Relaxed structures: amorphous B50Al29Y21 oxide

A learned potential made each cell by melting and quenching, and DFT then relaxed it at 0 K.

A cell of the glass, with its volume free (Al12B20O60Y8), relaxed in r2SCAN+rVV10:
100
Lattice="10.4492 0 0 0 10.4492 0 0 0 10.4492" pbc="T T T"
O 6.463 0.935 0.137
O 4.93 8.505 0.234
O 0.689 0.547 0.481
B 1.401 8.364 0.564
O 1.575 6.987 0.665
O 7.391 5.123 0.811
O 2.574 4.64 0.96
B 4.088 5.065 0.959
B 1.904 0.207 1.06
O 9.146 2.417 1.069
Al 8.826 6.029 1.109
Y 6.83 3.013 1.153
O 8.005 7.555 1.309
O 2.033 9.269 1.33
O 2.921 1.03 1.37
O 4.78 3.963 1.451
Al 9.638 0.653 1.568
O 4.357 6.336 1.641
B 8.276 8.849 1.803
O 9.556 9.306 1.849
Y 5.187 10.093 1.752
Al 1.599 5.754 1.969
O 7.219 9.632 2.108
O 10.219 5.632 2.181
B 3.793 7.18 2.581
O 5.295 1.804 2.726
Y 3.297 2.928 2.709
O 4.175 8.375 2.981
O 10.003 1.267 3.155
O 7.53 3.19 3.176
O 1.397 4.385 3.187
O 2.588 6.647 3.198
B 0.066 4.711 3.261
Al 9.082 2.584 3.717
B 5.533 1.246 3.952
O 5.197 10.375 4.069
O 9.655 4.294 4.158
O 2.56 1.56 4.254
O 4.522 4.068 4.531
Y 3.361 9.667 4.938
O 7.282 6.146 4.968
Al 2.349 6.498 4.974
O 5.988 1.853 5.091
Y 6.858 4.01 5.062
B 1.724 1.727 5.278
O 8.676 2.368 5.407
O 0.674 6.639 5.392
O 0.7 2.602 5.549
B 4.052 4.707 5.621
B 7.411 7.219 5.707
O 3.503 7.568 5.742
O 2.665 4.939 5.763
O 8.566 7.936 6.044
B 9.796 2.197 6.195
O 2.004 0.806 6.312
O 0.957 9.205 6.333
Al 5.982 0.693 6.417
Al 10.293 7.865 6.355
O 9.95 0.698 6.482
O 6.368 7.81 6.503
O 4.907 5.288 6.557
Y 0.522 4.771 6.701
O 4.503 10.241 6.652
O 7.57 10.405 6.661
B 0.898 0.048 6.933
Al 4.786 7.059 6.868
B 8.883 10.423 6.992
O 9.793 2.96 7.411
O 7.344 3.259 7.433
O 5.509 1.8 7.754
O 8.928 5.034 7.81
Al 7.57 8.598 7.762
O 10.211 6.953 7.879
O 9.247 9.487 7.944
B 6.247 2.863 8.135
B 8.647 3.622 8.082
Y 3.374 0.864 8.239
O 1.043 0.316 8.317
O 4.719 7.556 8.549
B 8.991 6.245 8.592
O 1.595 5.361 8.703
O 7.812 7.036 8.662
O 6.875 9.555 9.092
O 3.394 3.203 9.16
O 5.807 3.631 9.198
O 3.415 9.508 9.2
B 4.506 4 9.405
Al 0.722 6.754 9.399
B 4.342 8.566 9.447
O 8.585 3.22 9.451
Al 10.299 10.119 9.457
Al 1.935 4.055 9.813
O 0.651 8.552 9.857
B 7.335 0.079 9.951
O 4.387 5.263 9.969
O 9.625 6.065 9.959
O 0.476 3.24 10.124
O 8.741 0.2 10.203
B 9.611 2.959 10.344
Y 6.241 6.791 10.346

A cell of the glass, with its volume free (Al11B20O60Y9), relaxed in r2SCAN+rVV10:
100
Lattice="10.5678 0 0 0 10.5678 0 0 0 10.5678" pbc="T T T"
Y 9.942 3.99 0.059
B 9.386 6.911 0.072
O 10.466 1.818 0.15
O 6.132 1.162 0.295
O 7.484 9.42 0.262
B 7.164 8.052 0.43
O 3.972 9.36 0.505
B 2.662 9.514 0.65
O 1.762 8.414 0.67
O 8.122 2.992 0.815
O 2.237 0.21 0.931
O 3.087 3.267 0.893
Y 8.237 0.808 1.094
B 2.817 4.571 1.08
Y 3.892 7.127 1.111
Al 0.707 0.878 1.317
O 8.357 5.207 1.446
O 9.757 7.329 1.381
Y 4.346 0.903 1.51
O 10.194 10.109 1.625
B 7.762 3.969 1.69
O 7.226 7.62 1.856
Al 0.364 8.569 1.854
O 2.794 5.293 2.235
O 5.312 6.126 2.307
Al 8.601 6.537 2.596
O 10.371 3.875 2.67
B 6.4 6.74 2.658
O 1.076 1.752 2.777
O 6.981 3.729 2.752
O 3.353 8.043 2.941
O 6.536 0.89 3.035
B 10.455 2.563 3.168
O 4.97 9.732 3.172
O 9.207 1.782 3.269
O 0.7 7.99 3.443
O 3.77 1.564 3.628
O 7.181 6.452 3.769
B 3.966 8.852 3.807
B 5.941 10.465 3.813
Al 7.293 2.449 3.904
O 9.755 6.214 3.914
B 0.487 6.768 3.913
Al 2.965 5.257 3.981
B 4.255 2.71 4.237
Al 2.04 2.005 4.319
O 1.345 5.826 4.44
O 3.09 3.522 4.464
Al 10.159 4.478 4.46
O 5.512 3.001 4.617
O 0.334 2.77 4.664
O 8.515 3.748 4.981
O 4.16 5.868 5.046
O 3.739 8.936 5.119
O 6.224 10.167 5.139
O 7.776 1.31 5.221
Al 9.542 1.611 5.228
Y 6.24 5.121 5.34
O 10.522 0.179 5.561
B 7.062 0.367 5.907
O 2.1 1.178 5.882
B 1.007 0.559 6.328
O 10.491 4.679 6.332
O 5.815 7.006 6.54
Y 3.561 7.412 6.513
O 8.123 5.624 6.812
Al 8.858 3.954 6.91
B 0.479 5.805 6.875
B 8.791 6.774 6.92
O 9.442 2.136 6.974
O 6.964 3.34 6.984
O 10.161 6.909 7.046
O 8.016 7.949 7.008
O 7.251 0.308 7.248
B 6.618 7.776 7.224
O 1.748 5.962 7.346
O 1.965 8.83 7.734
O 0.799 0.393 7.808
B 5.884 3.306 7.842
O 4.763 3.99 7.808
Al 7.88 1.916 8.055
B 0.938 9.586 8.182
O 6.185 8.464 8.357
Al 10.35 1.863 8.722
O 8.871 3.496 8.744
O 6.237 2.307 8.815
Y 8.364 9.403 8.802
O 0.982 3.151 8.873
O 4.039 7.422 8.938
O 0.012 9.028 9.031
O 8.788 0.896 9.217
Y 3.011 3.457 9.165
Y 1.54 7.174 9.2
B 5.282 7.831 9.259
O 4.136 1.615 9.724
B 5.472 1.655 9.796
O 10.291 6.162 9.966
O 8.199 7.319 10.122
O 2.649 5.398 10.475
O 5.837 7.588 10.496

A cell of the glass, with its volume free (Al12B20O60Y8), relaxed in r2SCAN+rVV10:
100
Lattice="10.4509 0 0 0 10.4509 0 0 0 10.4509" pbc="T T T"
O 3.511 0.402 0.326
O 0.801 1.932 0.413
O 5.577 4.21 0.444
B 8.386 9.627 0.357
B 7.103 1.38 0.58
B 3.788 1.743 0.567
Y 0.651 4.184 0.75
O 8.509 8.392 0.813
O 7.38 0.019 0.972
O 8.083 5.46 1.06
O 2.417 5.648 1.146
B 2.863 10.035 1.183
Al 7.384 7.096 1.31
O 2.971 8.684 1.325
O 6.275 1.859 1.505
O 3.578 2.414 1.702
O 9.288 3.591 1.944
O 5.688 6.972 1.949
B 8.216 4.465 1.974
O 0.305 6.237 1.964
B 1.678 6.32 2.044
Al 0.909 1.51 2.116
O 1.944 0.082 2.171
Al 6.645 0.375 2.677
Y 5.208 3.508 2.66
O 5.013 10.177 2.695
O 1.257 3.094 2.839
O 9.818 1.181 2.95
O 7.348 4.131 2.953
Al 2.045 8.87 3
O 2.183 7.048 3.14
O 8.186 7.131 3.093
B 5.268 6.65 3.205
Al 9.942 7.171 3.241
Al 8.636 2.655 3.434
O 4.411 5.579 3.389
O 0.191 8.859 3.378
O 7.784 9.645 3.64
O 7.233 1.617 3.8
B 4.544 9.808 3.911
Al 9.513 10.175 3.905
B 1.693 3.388 4.095
O 3.29 9.276 4.199
O 5.62 7.397 4.286
Al 7.225 8.068 4.252
Al 3.014 6.043 4.397
O 2.109 4.597 4.475
O 10.408 6.471 4.747
O 4.73 2.814 4.899
O 9.136 3.302 5.019
O 5.399 9.917 4.975
O 1.802 2.366 5.069
O 6.265 4.625 5.419
O 9.437 0.329 5.544
B 5.848 3.345 5.574
Y 7.147 0.494 5.852
O 3.114 6.797 5.943
Al 3.365 2.454 5.96
Al 7.916 4.184 5.983
O 8.424 6.031 5.972
B 9.839 6.474 5.955
O 7.524 8.196 6.005
O 6.726 2.591 6.311
Y 10.423 2.067 6.48
Y 4.307 8.656 6.491
O 3.421 0.836 6.615
B 7.686 7.026 6.688
O 3.427 3.826 7.063
O 10.37 6.821 7.116
O 5.725 10.056 7.435
B 2.528 0.399 7.525
O 0.497 4.068 7.496
Y 1.856 5.922 7.49
O 8.549 4.062 7.653
O 2.582 9.475 7.81
O 7.213 6.716 7.914
O 1.546 1.185 8.029
O 7.69 0.486 8.128
B 4.043 4.307 8.164
B 9.814 4.28 8.215
B 6.73 9.935 8.293
O 4.988 7.626 8.451
O 9.665 1.693 8.561
O 5.363 3.964 8.565
B 6.348 7.603 8.887
B 1.924 8.855 8.945
O 3.367 5.137 9.008
B 8.529 1.078 9.116
O 2.213 7.534 9.086
O 6.99 8.889 9.102
Y 7.402 4.884 9.447
Al 0.484 0.789 9.506
O 9.788 4.689 9.522
O 1.186 9.631 9.743
O 4.31 2.357 9.88
B 5.061 3.483 9.892
O 7.696 1.986 9.985
O 9.178 10.43 9.992
O 6.463 6.833 10.119
Y 4.034 6.878 10.383

A cell of the glass, with its volume free (Al11B20O60Y9), relaxed in r2SCAN+rVV10:
100
Lattice="10.5965 0 0 0 10.5965 0 0 0 10.5965" pbc="T T T"
B 4.641 4.097 0.121
O 3.33 3.78 0.291
B 10.228 3.184 0.398
O 6.647 1.092 0.647
Al 2.837 9.692 0.569
O 4.106 8.145 0.665
B 2.959 7.127 0.892
O 5.398 4.852 1.016
B 7.846 0.629 1.1
Al 1.913 4.83 1.127
O 10.594 2.078 1.169
O 1.957 8.181 1.196
Y 10.327 10.086 1.215
Al 9.52 6.42 1.344
O 2.17 0.306 1.692
O 0.56 5.938 1.701
B 5.101 8.343 1.688
O 9.787 8.042 1.938
O 8.238 5.439 2.015
O 3.145 6.16 1.987
O 5.373 9.627 2.026
O 8.46 0.53 2.305
B 0.886 2.38 2.309
O 1.66 3.439 2.28
O 5.642 7.297 2.323
Al 4.816 5.778 2.392
Al 0.866 7.63 2.471
B 1.688 0.205 3.067
O 0.719 1.379 3.242
O 0.852 9.551 3.193
B 8.257 4.8 3.25
O 8.975 3.722 3.539
Al 5.911 10.174 3.571
O 5.021 4.852 3.819
O 6.193 1.295 3.874
O 2.776 0.263 3.984
O 1.223 7.113 4.084
Y 8.912 1.641 4.213
O 7.353 5.337 4.274
B 6.177 4.548 4.39
O 7.197 9.512 4.655
O 4.676 9.738 4.811
B 3.308 9.934 4.784
B 5.765 2.1 4.888
O 0.953 4.839 4.918
O 6.392 3.35 5.044
B 1.02 6.21 5.043
O 8.868 7.827 5.272
Y 0.262 9.006 5.335
B 7.783 8.568 5.442
O 10.071 0.378 5.46
O 2.549 9.162 5.643
B 0.064 4.144 5.7
O 4.95 1.743 5.916
O 10.507 2.847 5.967
O 7.637 1.29 6.136
O 0.783 6.833 6.279
O 9.846 5.022 6.514
O 5.594 5.382 6.591
Y 5.941 10.426 6.55
Y 7.73 5.964 6.69
O 7.084 8.359 6.724
O 4.446 7.458 6.882
Al 0.08 1.103 7.002
B 4.552 6.124 7.085
Al 3.253 8.657 7.165
B 0.024 6.103 7.263
B 7.915 1.469 7.437
O 0.588 10.001 7.393
Y 5.336 3.309 7.544
O 3.625 5.418 7.839
O 4.072 10.099 7.766
O 9.554 6.885 7.91
O 9.146 1.516 7.963
O 7.714 4.25 8.106
O 0.831 5.458 8.241
B 6.887 8.214 8.193
O 6.772 1.388 8.289
O 0.956 2.057 8.3
Y 9.989 3.62 8.424
O 2.167 8 8.391
O 3.837 1.788 8.49
Al 2.333 6.227 8.715
O 6.92 6.982 8.68
B 3.939 0.465 8.769
Al 0.867 9.167 8.844
O 6.661 9.441 8.756
B 9.591 7.191 9.285
O 5.402 3.779 9.628
Al 7.029 0.304 9.696
O 10.168 8.341 9.672
O 3.845 0.105 10.087
Y 2.177 1.945 10.071
O 1.362 10.225 10.113
Y 7.278 4.877 10.203
O 9.099 6.304 10.209
O 2.533 6.244 10.425
O 8.988 3.401 10.516
O 0.706 3.886 10.463
O 8.548 0.006 10.586

A cell of the glass, with its volume free (Al12B20O60Y8), relaxed in r2SCAN+rVV10:
100
Lattice="10.4605 0 0 0 10.4605 0 0 0 10.4605" pbc="T T T"
O 7.849 5.21 0.137
Al 0.937 7.791 0.115
Al 2.46 4.308 0.192
Y 10.376 2.299 0.336
O 3.253 0.28 0.51
O 2.46 2.494 0.514
O 8.202 7.862 0.528
Y 4.692 8.769 0.514
O 0.798 4.342 0.648
B 4.795 5.725 0.605
O 6.075 0.079 0.681
O 0.051 9.414 0.702
O 2.469 8.101 1.045
B 3.201 1.549 1.106
O 3.703 5.129 1.1
O 5.589 6.703 1.211
O 10.31 6.915 1.218
B 8.948 7.082 1.422
O 6.989 2.205 1.586
O 9.067 3.26 1.865
Al 6.54 0.611 2.31
O 0.477 1.129 2.311
O 3.907 1.728 2.25
B 2.622 8.586 2.296
B 7.846 3.014 2.355
Al 0.189 9.835 2.397
Y 10.352 5.007 2.461
O 8.473 6.381 2.499
O 3.93 8.771 2.707
O 7.973 10.246 2.782
O 1.572 8.934 3.074
B 0.896 1.854 3.433
B 4.394 1.673 3.528
O 0.913 3.191 3.498
O 7.443 3.509 3.598
O 6.396 7.943 3.633
O 5.557 0.956 3.741
O 9.749 9.222 3.826
Y 6.89 5.805 3.906
B 8.439 9.643 3.895
Al 4.639 7.932 4.069
O 4.681 6.091 4.24
O 0.631 5.903 4.32
O 1.332 1.063 4.483
O 3.757 2.356 4.519
O 8.336 1.356 5.033
Y 0.848 7.874 5.046
B 6.697 8.31 5.016
O 7.704 9.365 5.046
B 3.6 6.125 5.119
O 3.129 7.493 5.126
Al 8.068 3.229 5.372
O 5.349 8.879 5.45
B 1.038 0.309 5.594
Y 1.192 4.189 5.562
O 8.185 4.972 5.602
B 9.506 1.509 5.724
B 3.548 1.907 5.823
O 3.107 5.141 5.831
O 7.077 7.173 5.793
O 9.803 2.832 5.882
Y 6.415 0.482 6.021
O 1.835 9.762 5.983
O 10.282 0.49 6.215
O 4.244 0.864 6.317
O 2.572 2.558 6.549
O 7.015 2.561 6.709
Al 8.309 6.329 6.731
O 9.699 7.487 6.804
Y 3.711 9.124 6.998
O 5.467 4.056 7.547
O 0.22 4.844 7.47
O 1.46 7.501 7.478
B 6.293 3.023 7.823
B 0.102 7.726 7.837
O 5.766 9.809 7.842
O 3.606 6.66 7.965
Al 2.327 2.544 8.287
B 10.321 3.895 8.32
Al 4.348 5.076 8.346
O 7.951 5.948 8.429
B 2.318 6.832 8.4
O 0.616 2.76 8.638
B 6.626 9.07 8.595
O 2.59 0.903 8.714
O 7.937 9.362 8.654
O 6.422 2.347 9.024
O 3.043 4.024 8.961
O 9.157 3.898 9.119
O 10.321 8.223 9.083
O 3.324 9.204 9.232
B 8.343 4.994 9.37
O 6.077 8.038 9.369
B 3 0.011 9.599
O 1.845 6.521 9.621
O 5.299 5.515 9.783
Al 9.034 9.358 10.041
Al 6.857 6.657 10.21
O 8.731 0.755 10.311
Al 7.071 1.376 10.308

A cell of the glass, with its volume free (Al12B20O60Y8), relaxed in r2SCAN+rVV10:
100
Lattice="10.3768 0 0 0 10.3768 0 0 0 10.3768" pbc="T T T"
O 3.672 1.271 0.136
Al 5.754 3.649 0.061
O 1.632 9.692 0.126
O 8.676 5.382 0.282
O 7.224 8.373 0.408
B 1.18 8.474 0.497
O 6.291 5.245 0.636
B 1.424 6.2 0.584
O 10.269 8.086 0.632
O 3.534 5.152 0.678
O 2.129 7.431 0.736
B 4.621 1.466 1.008
B 7.597 5.472 1.039
B 9.894 2.357 1.223
Y 4.499 7.205 1.223
O 0.638 1.578 1.532
O 5.026 2.787 1.483
O 5.439 0.46 1.556
B 2.625 4.624 1.61
O 1.381 5.274 1.608
O 8.507 0.063 1.763
Y 7.198 1.77 2.095
O 9.078 2.973 2.13
O 7.796 5.694 2.436
O 2.842 3.702 2.589
O 3.771 8.79 2.626
B 8.72 10.007 3.003
Al 4.656 10.215 3.015
O 5.698 6.656 3.173
Al 4.432 3.051 3.334
O 3.816 1.323 3.421
O 9.566 9.013 3.359
B 6.959 6.107 3.48
Y 1.652 1.692 3.576
O 3.371 6.437 3.575
O 1.058 7.542 3.627
B 0.516 8.8 3.554
B 4.612 5.886 3.704
O 6.2 2.628 3.838
O 1.469 9.777 3.774
Al 2.716 8.177 3.909
Y 8.995 4.286 3.991
O 8.043 0.323 4.064
O 4.818 4.642 4.052
O 5.923 9.639 4.055
O 0.524 3.457 4.186
B 6.811 0.053 4.66
O 7.403 5.869 4.707
Y 1.822 5.023 4.772
O 10.067 5.84 5.137
O 3.03 3.129 5.2
Al 6.473 2.566 5.551
O 3.279 8.167 5.62
B 0.009 7.041 5.7
O 6.458 0.802 5.777
O 8.177 3.026 5.777
O 1.829 1.239 5.908
O 9.356 7.952 5.9
B 2.583 2.347 6.198
O 1.23 7.148 6.269
B 8.955 9.204 6.462
O 9.806 10.235 6.517
O 5.538 3.335 6.749
B 2.273 7.938 6.834
O 7.65 9.164 6.843
B 8.739 2.489 6.938
Y 7.749 6.631 6.863
Al 4.559 7.774 6.857
O 1.281 4.627 7.035
O 5.728 6.567 6.97
Al 1.004 0.201 7.055
O 10.046 2.866 7.192
B 0.023 4.21 7.328
O 4.989 9.339 7.43
Al 6.378 0.066 7.47
O 2.826 2.651 7.544
O 1.964 9.193 7.464
O 3.12 7.12 7.747
O 8.013 1.684 7.766
O 9.397 5.044 7.82
B 5.169 2.753 7.916
O 5.179 1.396 8.095
O 1.382 1.093 8.645
B 1.956 2.386 8.63
Y 2.887 4.948 8.612
O 8.849 7.421 8.781
O 4.84 3.674 8.956
Y 3.604 10.124 8.968
Al 9.613 5.947 9.329
O 6.818 10.191 9.296
Al 8.155 1.259 9.491
O 1.78 3.297 9.545
O 9.398 10.241 9.572
O 0.965 5.918 9.707
Al 8.856 8.633 10.083
O 4.987 8.753 10.12
B 6.333 9.127 10.089
Al 0.475 0.704 10.253
O 9.6 2.167 10.255
O 7.021 2.401 10.336
